Computed properties of Ba3Au4 (Immm)

The starting structure is a guess, made by putting other elements into another crystal's structure, and relaxing or resizing it with learned potentials.

Method
The geometry is from r2SCAN (our DFT code, 500 eV cutoff) under symmetry constraints. Single-point runs followed with the hybrid HSE06 (our DFT code). Values from PBEsol (our DFT code) and the machine-learned potential MACE-MPA-0 follow a separate relaxation.

Computing times, on virtual CPUs of a shared AMD EPYC server
Method | k-points | One run
r2SCAN (our DFT code) | 8×8×8 | 2.2 min on 1 CPU
r2SCAN (VASP) | 8×8×8 | not given
PBEsol (our DFT code) | 8×8×8 | 84 s on 1 CPU
r2SCAN+D3(BJ) (our DFT code) | 8×8×8 | 1.9 min on 2 CPUs
HSE06 (our DFT code) | 8×8×8 | 51 s on 16 CPUs
HISS (our DFT code) | 8×8×8 | 48 s on 16 CPUs
MACE-MPA-0 | n/a | under 1 s on 1 CPU
One run is the wall time to compute the 7-atom cell from scratch, at fixed geometry with those k-points, plus any analysis of its bands, orbitals and charges, which differs between methods.

HSE06 tends to make a metal's bands too wide and its moments too large, so a GGA is often nearer to measurement. The density of states is a broadened average over interpolated bands, and can be 20% or more from the value at the Fermi level itself.

Structure
The crystal is orthorhombic (Immm). Its primitive cell in POSCAR format:
Ba3Au4
1.0
-4.4273 0 0
0 4.736 0
2.2137 -2.368 -10.6195
Ba Au
3 4
Direct
0 0 0
0.1821 0.6821 0.3642
0.8179 0.3179 0.6358
0.5657 0.5657 0.1314
0.4343 0.4343 0.8686
0.3522 0.8522 0.7044
0.6478 0.1478 0.2956

Properties
Property | Method and value
Formation energy (eV/atom) | r2SCAN gives −0.802, PBEsol gives −0.678, MACE-MPA-0 gives −0.725
Volume per atom (Å³) | r2SCAN gives 31.81, PBEsol gives 30.22, MACE-MPA-0 gives 32.78
Bulk modulus (GPa) | PBEsol gives 40, MACE-MPA-0 gives 35
Density of states at E_F (states/eV per atom) | r2SCAN gives 0.59, HSE06 gives 0.52, PBEsol gives 0.59
Shear modulus (GPa) | PBEsol gives 16, MACE-MPA-0 gives 14
Debye temperature from elasticity (K) | PBEsol gives 138, MACE-MPA-0 gives 132
Highest phonon at Γ (cm⁻¹) | PBEsol gives 118, MACE-MPA-0 gives 106

It has no band gap in r2SCAN. It has none in HSE06 or HISS either.

Stability
At 0 K, PBEsol finds no imaginary vibration at the zone centre.